Relaxed crystal structures

ZrCu8Cd3 (R3m), relaxed in r2SCAN:
{"group": "R3m", "cell": {"a": 4.932, "c": 24.465}, "sites": [["Zr", "3a", 0, 0, 0], ["Cu", "3a", 0, 0, 0.1879], ["Cu", "3a", 0, 0, 0.6884], ["Cu", "9b", 0.1661, 0.8339, 0.2719], ["Cu", "9b", 0.1669, 0.8331, 0.7709], ["Cd", "3a", 0, 0, 0.3769], ["Cd", "3a", 0, 0, 0.5012], ["Cd", "3a", 0, 0, 0.8748]]}

CuZnZrTe3 (C2/m), relaxed in r2SCAN:
{"group": "C2/m", "cell": {"a": 20.316, "b": 4.102, "c": 7.683, "beta": 96.73}, "sites": [["Zn", "4i", 0.047, 0, 0.1642], ["Cu", "4i", 0.2865, 0, 0.5764], ["Zr", "4i", 0.3322, 0, 0.9478], ["Te", "4i", 0.0876, 0, 0.8464], ["Te", "4i", 0.2546, 0, 0.2433], ["Te", "4i", 0.4138, 0, 0.641]]}
